Relaxed structures from a DFT study of the etch step (*N)2SnF2 + HF(g) + H2O(g) → (*N)SnF3···*NH + H2O(g) (HF adding across the Sn-N back bond, with H2O as the proton's relay; once the site has reacted with 1 HF; Sn in place of the reacting Si atom; the site also has a dative bond to *NH2) on β-Si3N4(0001) with 6.0 NH2 and 6.0 NH per nm²

They can include metastable forms, forms that only their symmetry keeps from distorting, and reference structures, such as a clean host or a free molecule. Many lattices were held, and may come from another functional. Learned potentials proposed many of the starting structures, and made any amorphous part.

A slab (3 F, 47 H, 68 N, 1 O, 44 Si and 1 Sn atoms), relaxed in r2SCAN+rVV10 with the first 60 atoms held:
164
Lattice="13.1581 0 0 -6.5791 11.3953 0 0 0 25" pbc="T T F"
H 10.907 0.976 6
H 6.859 1.361 6
H 1.971 1.461 6
H 4.328 4.775 6
H 0.28 5.159 6
H 8.55 5.26 6
H -2.251 8.573 6
H 6.859 8.958 6
H 1.971 9.058 6
H 4.546 1.866 6.36
H -0.657 2.727 6.36
H 9.269 3.005 6.359
H -2.033 5.664 6.36
H 5.922 6.525 6.36
H 2.689 6.803 6.359
H 4.546 9.463 6.36
H -0.657 10.323 6.36
H -3.89 10.602 6.359
N 8.772 0 7.197
Si 10.487 0.212 7.197
Si 7.731 1.379 7.197
Si 1.52 2.207 7.197
N -0.203 2.392 7.197
N 4.609 2.426 7.197
N 8.752 2.779 7.197
N 2.193 3.798 7.197
Si 3.908 4.011 7.197
Si 1.152 5.177 7.197
Si 8.099 6.006 7.197
N -1.97 6.225 7.197
N 6.376 6.191 7.197
N 2.173 6.577 7.197
N -4.386 7.597 7.197
Si -2.672 7.809 7.197
Si 7.731 8.975 7.197
Si 1.52 9.804 7.197
N -0.203 9.989 7.197
N 4.609 10.023 7.197
N -4.406 10.375 7.197
N 4.386 0 8.649
N 10.985 1.02 8.649
N 1.97 1.372 8.649
N 6.783 1.406 8.649
Si 5.059 1.591 8.649
Si -1.152 2.42 8.649
Si 9.251 3.586 8.649
N -2.193 3.799 8.649
N 4.406 4.818 8.649
N 0.203 5.205 8.649
N 8.549 5.171 8.649
Si -1.52 5.389 8.649
Si 5.427 6.218 8.649
Si 2.672 7.384 8.649
N 4.386 7.597 8.649
N -2.173 8.617 8.649
N 1.97 8.969 8.649
N 6.782 9.003 8.649
Si 5.059 9.188 8.649
Si -1.152 10.017 8.649
Si -3.908 11.183 8.649
Si 10.495 0.194 10.103
Si 7.738 1.381 10.096
N -0.228 2.408 10.116
N 4.621 2.418 10.088
N 8.748 2.789 10.087
Si 3.914 3.996 10.105
Si 1.164 5.175 10.104
Si 8.08 6.012 10.096
N -1.944 6.227 10.086
N 6.358 6.195 10.087
N 2.177 6.585 10.095
N -4.383 7.59 10.125
Si -2.665 7.805 10.101
Si 7.743 8.981 10.098
Si 1.504 9.807 10.099
N -0.215 9.987 10.09
N 4.628 10.015 10.095
N -4.372 10.356 10.075
N 2.199 11.394 10.123
Si 1.507 2.175 10.16
N 2.193 3.781 10.188
N 6.8 1.41 11.544
Si 5.081 1.581 11.537
Si -1.255 2.44 11.505
Si 9.203 3.618 11.537
Si -1.514 5.402 11.541
Si 5.418 6.227 11.545
Si 2.677 7.42 11.54
Si -3.891 11.163 11.537
N 10.983 0.995 11.577
N 1.909 1.292 11.578
N 10.913 3.836 11.575
N 4.402 4.823 11.551
N 0.221 5.178 11.572
N 8.498 5.181 11.552
N 4.39 7.61 11.627
N -2.159 8.593 11.553
N 1.947 8.978 11.55
N 6.81 9.018 11.554
Si 5.095 9.191 11.555
Si -1.16 9.999 11.553
N -2.177 11.393 11.623
N 4.599 2.474 12.9
N 8.739 2.723 12.916
N 6.415 6.249 12.926
N -2.023 6.251 12.923
N 2.183 6.556 12.927
N -0.166 9.994 12.939
N 4.561 10.042 12.928
N -4.352 10.284 12.914
Si 10.444 0.186 13.036
Si 7.708 1.359 13.015
Si 4.005 4.051 13.036
Si 1.136 5.236 13.04
Si 8.103 6.018 13.015
Si -2.681 7.832 13.025
Si 7.738 8.964 13.028
Si 1.525 9.793 13.025
N -0.46 2.564 13.07
N -4.38 7.588 13.175
N 2.165 11.389 13.159
H -0.475 3.531 13.421
N 2.242 3.859 13.404
Sn 1.438 1.76 13.573
H 4.275 1.841 13.633
H -2.434 5.618 13.609
H 2.918 6.536 13.635
H 6.08 6.942 13.6
H -0.534 10.634 13.641
H -1.118 2.094 13.736
H 9.399 2.85 13.675
H 4.253 9.403 13.659
H -3.696 10.379 13.685
F 0.349 0.286 14.322
N 6.736 1.321 14.434
H 2.261 3.937 14.431
N 0.152 5.165 14.427
N 8.638 5.163 14.424
N -2.22 8.68 14.444
N 6.727 8.854 14.424
N 2.091 8.987 14.437
N 10.915 0.997 14.495
N 4.441 4.917 14.45
H 5.407 5.205 14.52
F 3.032 1.066 14.558
H 6.095 2.078 14.624
H 8.196 4.272 14.612
H -0.568 5.847 14.597
H -1.247 8.864 14.63
H 6.267 9.728 14.649
H 1.76 8.058 14.652
H 11.78 0.682 14.93
H 10.189 1.158 15.177
H 0.343 4.527 15.189
H 7.251 8.547 15.236
H 7.164 0.969 15.279
H 4.128 4.473 15.317
H 8.634 5.735 15.26
H -2.744 8.485 15.285
H 2.148 9.561 15.268
F 0.988 2.626 15.404
H 3.691 2.215 16.158
H 2.415 2.925 16.436
O 3.377 3.034 16.564

A slab (3 F, 47 H, 68 N, 1 O, 44 Si and 1 Sn atoms), relaxed in r2SCAN+rVV10 with the first 60 atoms held:
164
Lattice="13.1581 0 0 -6.5791 11.3953 0 0 0 25" pbc="T T F"
H 10.907 0.976 6
H 6.859 1.361 6
H 1.971 1.461 6
H 4.328 4.775 6
H 0.28 5.159 6
H 8.55 5.26 6
H -2.251 8.573 6
H 6.859 8.958 6
H 1.971 9.058 6
H 4.546 1.866 6.36
H -0.657 2.727 6.36
H 9.269 3.005 6.359
H -2.033 5.664 6.36
H 5.922 6.525 6.36
H 2.689 6.803 6.359
H 4.546 9.463 6.36
H -0.657 10.323 6.36
H -3.89 10.602 6.359
N 8.772 0 7.197
Si 10.487 0.212 7.197
Si 7.731 1.379 7.197
Si 1.52 2.207 7.197
N -0.203 2.392 7.197
N 4.609 2.426 7.197
N 8.752 2.779 7.197
N 2.193 3.798 7.197
Si 3.908 4.011 7.197
Si 1.152 5.177 7.197
Si 8.099 6.006 7.197
N -1.97 6.225 7.197
N 6.376 6.191 7.197
N 2.173 6.577 7.197
N -4.386 7.597 7.197
Si -2.672 7.809 7.197
Si 7.731 8.975 7.197
Si 1.52 9.804 7.197
N -0.203 9.989 7.197
N 4.609 10.023 7.197
N -4.406 10.375 7.197
N 4.386 0 8.649
N 10.985 1.02 8.649
N 1.97 1.372 8.649
N 6.783 1.406 8.649
Si 5.059 1.591 8.649
Si -1.152 2.42 8.649
Si 9.251 3.586 8.649
N -2.193 3.799 8.649
N 4.406 4.818 8.649
N 0.203 5.205 8.649
N 8.549 5.171 8.649
Si -1.52 5.389 8.649
Si 5.427 6.218 8.649
Si 2.672 7.384 8.649
N 4.386 7.597 8.649
N -2.173 8.617 8.649
N 1.97 8.969 8.649
N 6.782 9.003 8.649
Si 5.059 9.188 8.649
Si -1.152 10.017 8.649
Si -3.908 11.183 8.649
N 8.779 0.002 10.123
Si 10.497 0.199 10.105
Si 7.734 1.381 10.096
N -0.227 2.404 10.118
N 4.616 2.413 10.091
N 8.752 2.783 10.085
N 2.192 3.778 10.147
Si 3.909 3.998 10.105
Si 1.165 5.173 10.108
Si 8.082 6.01 10.093
N -1.948 6.227 10.086
N 6.365 6.203 10.083
N 2.179 6.587 10.094
N -4.383 7.591 10.129
Si -2.664 7.803 10.099
Si 7.743 8.979 10.091
Si 1.506 9.81 10.097
N -0.218 9.99 10.094
N 4.63 10.017 10.097
N -4.374 10.357 10.084
Si 1.51 2.177 10.156
N 6.792 1.405 11.545
Si -1.234 2.442 11.52
Si 9.22 3.611 11.528
N 4.409 4.828 11.536
N 8.513 5.171 11.541
Si -1.492 5.399 11.537
Si 5.418 6.216 11.538
Si 2.673 7.417 11.542
N 1.954 8.985 11.545
N 6.802 9.007 11.548
Si -3.907 11.175 11.545
N 10.996 0.994 11.585
N 1.894 1.29 11.585
Si 5.071 1.597 11.555
N 10.926 3.833 11.574
N 0.227 5.2 11.571
N 4.392 7.607 11.63
N -2.171 8.599 11.557
Si 5.083 9.184 11.553
Si -1.164 10.007 11.555
N 4.387 -0.001 11.654
N 4.61 2.509 12.914
N 8.745 2.721 12.908
N -2.006 6.24 12.923
N 6.43 6.218 12.91
N 2.17 6.605 12.948
N -0.169 9.994 12.943
N 4.563 10.033 12.943
N -4.394 10.258 12.947
Si 10.444 0.186 13.034
Si 7.71 1.362 13.01
Si 3.945 4.081 13.032
Si 1.175 5.231 13.049
Si 8.11 5.976 13.011
Si -2.662 7.806 13.017
Si 7.727 8.863 12.998
Si 1.524 9.794 13.016
N -0.441 2.583 13.091
N 2.166 11.39 13.144
N 8.799 7.546 13.172
N 2.258 3.935 13.259
Sn 1.575 2.06 13.536
H -0.529 3.545 13.464
H -2.39 5.603 13.619
H 2.933 6.555 13.625
H 6.063 6.836 13.633
H 4.129 9.389 13.609
H -3.616 10.197 13.612
H -0.517 10.666 13.628
H 4.32 1.887 13.672
H 9.383 2.878 13.68
H -1.045 2.046 13.753
H -5.38 11.028 13.795
O 0.548 0.302 14.26
N 6.757 1.31 14.437
N 4.429 4.964 14.436
N 8.636 5.137 14.432
N 0.129 5.152 14.407
N -2.245 8.702 14.426
N 6.728 8.792 14.4
N 2.108 9.01 14.436
N 10.913 0.985 14.506
H 6.034 9.513 14.535
F 3.024 1.137 14.558
H 8.186 4.256 14.642
H 5.409 5.093 14.638
H -0.527 5.891 14.603
H 1.802 8.068 14.634
H -1.276 8.936 14.587
H 6.08 2.026 14.652
H 11.677 0.59 15.039
H 10.161 1.242 15.129
H 0.679 0.241 15.232
H 0.478 4.67 15.226
H 7.16 0.896 15.264
H 3.907 4.698 15.262
H 8.659 5.723 15.257
H -2.72 8.444 15.28
H 7.206 8.572 15.264
H 2.124 9.584 15.269
F 0.984 2.658 15.504
H 0.631 1.67 16.37
F 0.348 0.815 16.813

A slab (3 F, 47 H, 68 N, 1 O, 44 Si and 1 Sn atoms), relaxed in r2SCAN+rVV10 with the first 60 atoms held:
164
Lattice="13.1581 0 0 -6.5791 11.3953 0 0 0 25" pbc="T T F"
H 10.907 0.976 6
H 6.859 1.361 6
H 1.971 1.461 6
H 4.328 4.775 6
H 0.28 5.159 6
H 8.55 5.26 6
H -2.251 8.573 6
H 6.859 8.958 6
H 1.971 9.058 6
H 4.546 1.866 6.36
H -0.657 2.727 6.36
H 9.269 3.005 6.359
H -2.033 5.664 6.36
H 5.922 6.525 6.36
H 2.689 6.803 6.359
H 4.546 9.463 6.36
H -0.657 10.323 6.36
H -3.89 10.602 6.359
N 8.772 0 7.197
Si 10.487 0.212 7.197
Si 7.731 1.379 7.197
Si 1.52 2.207 7.197
N -0.203 2.392 7.197
N 4.609 2.426 7.197
N 8.752 2.779 7.197
N 2.193 3.798 7.197
Si 3.908 4.011 7.197
Si 1.152 5.177 7.197
Si 8.099 6.006 7.197
N -1.97 6.225 7.197
N 6.376 6.191 7.197
N 2.173 6.577 7.197
N -4.386 7.597 7.197
Si -2.672 7.809 7.197
Si 7.731 8.975 7.197
Si 1.52 9.804 7.197
N -0.203 9.989 7.197
N 4.609 10.023 7.197
N -4.406 10.375 7.197
N 4.386 0 8.649
N 10.985 1.02 8.649
N 1.97 1.372 8.649
N 6.783 1.406 8.649
Si 5.059 1.591 8.649
Si -1.152 2.42 8.649
Si 9.251 3.586 8.649
N -2.193 3.799 8.649
N 4.406 4.818 8.649
N 0.203 5.205 8.649
N 8.549 5.171 8.649
Si -1.52 5.389 8.649
Si 5.427 6.218 8.649
Si 2.672 7.384 8.649
N 4.386 7.597 8.649
N -2.173 8.617 8.649
N 1.97 8.969 8.649
N 6.782 9.003 8.649
Si 5.059 9.188 8.649
Si -1.152 10.017 8.649
Si -3.908 11.183 8.649
N 8.779 0 10.127
Si 10.496 0.197 10.105
Si 7.739 1.385 10.098
Si 1.509 2.198 10.122
N -0.226 2.411 10.113
N 4.622 2.42 10.089
N 8.75 2.795 10.093
Si 3.913 4.002 10.112
Si 1.157 5.182 10.115
Si 8.075 6.008 10.097
N -1.939 6.229 10.089
N 6.354 6.192 10.092
N 2.174 6.59 10.097
N 8.773 7.586 10.126
Si -2.667 7.804 10.1
Si 7.741 8.973 10.097
Si 1.511 9.803 10.102
N -0.211 9.985 10.089
N 4.624 10.015 10.094
N -4.361 10.338 10.07
N 2.192 3.79 10.16
N 1.945 1.281 11.497
N 6.803 1.412 11.548
Si 5.084 1.594 11.544
Si -1.243 2.447 11.51
Si 9.208 3.629 11.545
N -2.177 8.615 11.55
Si -3.872 11.152 11.514
N 10.99 1.001 11.578
N 10.921 3.84 11.595
N 4.39 4.817 11.567
N 0.226 5.181 11.589
N 8.504 5.194 11.559
Si -1.5 5.41 11.55
Si 5.407 6.214 11.553
Si 2.67 7.403 11.555
N 4.387 7.607 11.633
N 1.953 8.973 11.556
N 6.808 9.038 11.555
Si 5.088 9.187 11.551
Si -1.148 10.002 11.552
N -2.167 11.393 11.633
N 4.592 2.484 12.901
N 8.739 2.733 12.925
N -2.055 6.269 12.913
N 6.422 6.27 12.922
N 2.191 6.526 12.942
N -0.157 9.994 12.939
N 4.58 10.049 12.93
Si 10.451 0.191 13.038
Si 7.714 1.365 13.018
Si 8.108 6.057 13.011
Si -2.687 7.854 13.022
Si 7.721 9.013 13.036
Si 1.535 9.794 13.026
N -4.422 10.401 12.956
N -0.405 2.537 13.057
Si 3.926 4.046 13.063
Si 1.167 5.17 13.078
N -4.39 7.643 13.173
N 2.174 11.394 13.16
Sn 1.593 1.844 13.417
N 2.225 3.834 13.406
H -0.447 3.496 13.45
H -2.473 5.635 13.596
H 2.94 6.518 13.636
H 6.068 6.941 13.605
H -0.526 10.639 13.637
H 4.378 1.865 13.681
H -1.029 2.028 13.72
H 9.398 2.863 13.685
H 4.246 9.412 13.653
H -3.715 10.413 13.693
N 6.746 1.312 14.439
N 4.471 4.934 14.432
N 0.065 5.135 14.386
N 8.655 5.211 14.419
H -0.652 5.845 14.434
N -2.236 8.727 14.431
N 6.731 8.93 14.445
N 2.105 8.986 14.433
N 10.955 0.968 14.495
H 5.451 5.17 14.484
H 8.231 4.313 14.61
H 1.783 8.049 14.63
H -1.259 8.897 14.617
H 6.193 9.763 14.649
F 3.06 1.266 14.684
H 6.13 2.077 14.671
F 0.583 0.845 14.809
H 11.831 0.707 14.943
H 10.258 1.223 15.178
H 7.173 0.912 15.263
H 4.103 4.661 15.334
H 0.279 4.754 15.301
H 8.679 5.774 15.259
H -2.744 8.499 15.274
H 7.262 8.672 15.269
H 2.159 9.547 15.273
H 2.339 3.701 15.369
H 2.689 2.434 16.13
O 2.416 3.356 16.289
H 0.991 3.489 16.854
F 0.066 3.714 17.038

A slab (3 F, 47 H, 68 N, 1 O, 44 Si and 1 Sn atoms), relaxed in r2SCAN+rVV10 with the first 60 atoms held:
164
Lattice="13.1581 0 0 -6.5791 11.3953 0 0 0 25" pbc="T T F"
H 10.907 0.976 6
H 6.859 1.361 6
H 1.971 1.461 6
H 4.328 4.775 6
H 0.28 5.159 6
H 8.55 5.26 6
H -2.251 8.573 6
H 6.859 8.958 6
H 1.971 9.058 6
H 4.546 1.866 6.36
H -0.657 2.727 6.36
H 9.269 3.005 6.359
H -2.033 5.664 6.36
H 5.922 6.525 6.36
H 2.689 6.803 6.359
H 4.546 9.463 6.36
H -0.657 10.323 6.36
H -3.89 10.602 6.359
N 8.772 0 7.197
Si 10.487 0.212 7.197
Si 7.731 1.379 7.197
Si 1.52 2.207 7.197
N -0.203 2.392 7.197
N 4.609 2.426 7.197
N 8.752 2.779 7.197
N 2.193 3.798 7.197
Si 3.908 4.011 7.197
Si 1.152 5.177 7.197
Si 8.099 6.006 7.197
N -1.97 6.225 7.197
N 6.376 6.191 7.197
N 2.173 6.577 7.197
N -4.386 7.597 7.197
Si -2.672 7.809 7.197
Si 7.731 8.975 7.197
Si 1.52 9.804 7.197
N -0.203 9.989 7.197
N 4.609 10.023 7.197
N -4.406 10.375 7.197
N 4.386 0 8.649
N 10.985 1.02 8.649
N 1.97 1.372 8.649
N 6.783 1.406 8.649
Si 5.059 1.591 8.649
Si -1.152 2.42 8.649
Si 9.251 3.586 8.649
N -2.193 3.799 8.649
N 4.406 4.818 8.649
N 0.203 5.205 8.649
N 8.549 5.171 8.649
Si -1.52 5.389 8.649
Si 5.427 6.218 8.649
Si 2.672 7.384 8.649
N 4.386 7.597 8.649
N -2.173 8.617 8.649
N 1.97 8.969 8.649
N 6.782 9.003 8.649
Si 5.059 9.188 8.649
Si -1.152 10.017 8.649
Si -3.908 11.183 8.649
N 8.777 -0.001 10.115
Si 10.491 0.202 10.096
Si 7.732 1.379 10.093
Si 1.515 2.179 10.15
N -0.223 2.402 10.114
N 4.616 2.419 10.089
N 8.757 2.778 10.088
N 2.193 3.78 10.144
Si 3.909 4.003 10.105
Si 1.167 5.173 10.107
Si 8.081 6.008 10.097
N -1.948 6.228 10.083
N 6.36 6.203 10.09
N 2.185 6.587 10.098
N 8.773 7.588 10.121
Si -2.667 7.804 10.1
Si 7.742 8.973 10.094
Si 1.503 9.807 10.095
N -0.218 9.985 10.095
N 4.631 10.021 10.107
N -4.374 10.35 10.078
N 6.785 1.392 11.534
Si 5.068 1.593 11.545
Si -1.231 2.456 11.51
Si 9.225 3.611 11.531
N 4.399 4.835 11.541
N 8.517 5.172 11.546
Si -1.49 5.408 11.534
N 1.962 8.983 11.545
Si -3.899 11.154 11.541
N 4.394 0.001 11.639
N 10.975 1.021 11.564
N 1.909 1.283 11.567
N 10.932 3.842 11.573
N 0.229 5.19 11.568
Si 5.417 6.221 11.551
Si 2.676 7.414 11.551
N -2.168 8.593 11.552
N 6.806 9 11.556
Si 5.097 9.206 11.572
Si -1.171 9.998 11.555
N 4.395 7.627 11.668
N 4.611 2.505 12.912
N 8.746 2.717 12.907
N 6.423 6.19 12.928
N -1.993 6.259 12.912
N -0.18 9.976 12.95
N -4.364 10.242 12.907
Si 10.395 0.244 13.006
Si 7.695 1.372 13
Si 3.931 4.072 13.03
Si 1.173 5.209 13.046
Si 8.11 5.992 13.009
N 2.167 6.589 12.952
Si -2.672 7.818 13.032
Si 7.749 8.905 13.013
Si 1.511 9.788 13.006
N 4.643 10.126 12.988
N -0.429 2.553 13.081
N 8.791 7.556 13.14
N 2.138 11.385 13.101
N 2.245 3.9 13.258
Sn 1.575 2.003 13.506
H -0.513 3.506 13.477
H 2.932 6.53 13.626
H 6.088 6.853 13.629
H -0.526 10.642 13.64
H 4.335 1.879 13.669
H -1.042 1.995 13.739
H 8.951 3.249 13.748
H -2.229 5.631 13.672
H 4.207 9.48 13.655
H -3.957 10.614 13.759
H 6.38 11.193 13.823
O 0.478 0.242 14.369
N 6.76 1.328 14.44
N 4.395 4.959 14.439
N 0.121 5.132 14.409
N 6.771 8.717 14.431
N 2.138 9.028 14.425
F 2.994 1.049 14.522
N 10.871 1.098 14.453
N 8.592 5.139 14.454
N -2.173 8.462 14.544
H 5.366 5.15 14.632
H -0.46 5.922 14.647
H 1.854 8.077 14.619
H -1.216 8.787 14.585
H 6.089 2.051 14.65
H 6.072 9.384 14.711
H 10.207 1.793 14.768
H 7.886 4.55 14.88
H -2.773 9.129 15.009
H 0.505 4.66 15.219
H 8.983 5.747 15.163
H 7.3 8.406 15.236
H 0.099 0.43 15.259
H 11.179 0.569 15.259
H 7.207 0.963 15.268
H 3.882 4.692 15.269
H 2.093 9.601 15.258
F 1.015 2.603 15.489
H 0.3 1.827 16.295
F -0.261 1.092 16.717

A slab (3 F, 47 H, 68 N, 1 O, 44 Si and 1 Sn atoms), relaxed in r2SCAN+rVV10 with the first 60 atoms held:
164
Lattice="13.1581 0 0 -6.5791 11.3953 0 0 0 25" pbc="T T F"
H 10.907 0.976 6
H 6.859 1.361 6
H 1.971 1.461 6
H 4.328 4.775 6
H 0.28 5.159 6
H 8.55 5.26 6
H -2.251 8.573 6
H 6.859 8.958 6
H 1.971 9.058 6
H 4.546 1.866 6.36
H -0.657 2.727 6.36
H 9.269 3.005 6.359
H -2.033 5.664 6.36
H 5.922 6.525 6.36
H 2.689 6.803 6.359
H 4.546 9.463 6.36
H -0.657 10.323 6.36
H -3.89 10.602 6.359
N 8.772 0 7.197
Si 10.487 0.212 7.197
Si 7.731 1.379 7.197
Si 1.52 2.207 7.197
N -0.203 2.392 7.197
N 4.609 2.426 7.197
N 8.752 2.779 7.197
N 2.193 3.798 7.197
Si 3.908 4.011 7.197
Si 1.152 5.177 7.197
Si 8.099 6.006 7.197
N -1.97 6.225 7.197
N 6.376 6.191 7.197
N 2.173 6.577 7.197
N -4.386 7.597 7.197
Si -2.672 7.809 7.197
Si 7.731 8.975 7.197
Si 1.52 9.804 7.197
N -0.203 9.989 7.197
N 4.609 10.023 7.197
N -4.406 10.375 7.197
N 4.386 0 8.649
N 10.985 1.02 8.649
N 1.97 1.372 8.649
N 6.783 1.406 8.649
Si 5.059 1.591 8.649
Si -1.152 2.42 8.649
Si 9.251 3.586 8.649
N -2.193 3.799 8.649
N 4.406 4.818 8.649
N 0.203 5.205 8.649
N 8.549 5.171 8.649
Si -1.52 5.389 8.649
Si 5.427 6.218 8.649
Si 2.672 7.384 8.649
N 4.386 7.597 8.649
N -2.173 8.617 8.649
N 1.97 8.969 8.649
N 6.782 9.003 8.649
Si 5.059 9.188 8.649
Si -1.152 10.017 8.649
Si -3.908 11.183 8.649
N 8.78 -0.001 10.125
Si 10.496 0.196 10.103
Si 7.74 1.383 10.097
Si 1.512 2.198 10.123
N -0.225 2.408 10.112
N 4.622 2.419 10.09
N 8.751 2.794 10.094
N 2.192 3.791 10.145
Si 3.912 4.003 10.11
Si 1.158 5.18 10.111
Si 8.077 6.009 10.097
N -1.944 6.228 10.09
N 6.357 6.195 10.091
N 2.172 6.59 10.096
N 8.773 7.588 10.126
Si -2.667 7.805 10.1
Si 7.741 8.973 10.097
Si 1.509 9.803 10.101
N -0.213 9.985 10.092
N 4.626 10.015 10.094
N -4.362 10.34 10.075
N 1.948 1.286 11.502
N 6.804 1.403 11.546
Si 5.085 1.598 11.547
Si -1.238 2.445 11.51
Si 9.211 3.627 11.544
Si 5.088 9.182 11.55
Si -3.879 11.155 11.523
N 4.407 0 11.644
N 10.99 0.999 11.577
N 10.924 3.837 11.601
N 4.392 4.821 11.556
N 0.22 5.181 11.579
N 8.511 5.195 11.557
Si -1.5 5.409 11.551
Si 5.41 6.21 11.553
Si 2.671 7.403 11.553
N 4.388 7.605 11.634
N -2.179 8.615 11.553
N 1.954 8.975 11.554
N 6.807 9.03 11.555
Si -1.152 10.005 11.555
N 4.633 2.507 12.907
N 8.737 2.732 12.923
N 6.42 6.244 12.927
N -2.032 6.267 12.927
N 2.181 6.54 12.942
N -0.159 9.991 12.942
N 4.581 10.043 12.933
Si 10.449 0.185 13.029
Si 7.714 1.363 13.015
Si 8.107 6.048 13.012
Si -2.681 7.847 13.025
Si 7.718 9 13.035
Si 1.533 9.791 13.024
N -4.446 10.405 12.966
N -0.395 2.511 13.055
Si 3.93 4.058 13.057
Si 1.174 5.167 13.053
N -4.386 7.635 13.175
N 2.173 11.391 13.158
N 2.234 3.841 13.305
Sn 1.626 1.897 13.421
H -0.428 3.459 13.481
H -2.44 5.633 13.614
H 2.941 6.504 13.625
H 6.054 6.889 13.627
H 4.207 9.404 13.635
H -0.527 10.638 13.639
H 4.428 1.89 13.69
H -1.015 1.994 13.712
H 9.383 2.878 13.69
H -3.734 10.417 13.699
N 6.76 1.307 14.446
N 0.116 5.076 14.411
N 8.658 5.203 14.424
N -2.243 8.729 14.434
N 6.726 8.902 14.444
N 2.115 8.99 14.432
N 10.955 0.956 14.495
N 4.392 4.937 14.453
H -0.572 5.809 14.519
F 3.109 1.182 14.607
H 8.208 4.318 14.619
H 1.818 8.044 14.624
H -1.266 8.902 14.622
H 6.12 9.69 14.627
H 6.151 2.073 14.694
H 5.352 5.157 14.658
H 11.81 0.676 14.965
F 0.628 1.121 15.008
H 10.244 1.214 15.163
H 7.195 0.894 15.259
H 3.808 4.822 15.275
H 0.62 4.898 15.278
H 8.667 5.778 15.258
H -2.75 8.492 15.275
H 7.25 8.669 15.278
H 2.157 9.549 15.273
H 2.84 1.791 16.274
H 1.383 1.791 16.569
F 2.182 4.586 16.611
H 2.197 3.607 16.77
O 2.213 2.147 16.934
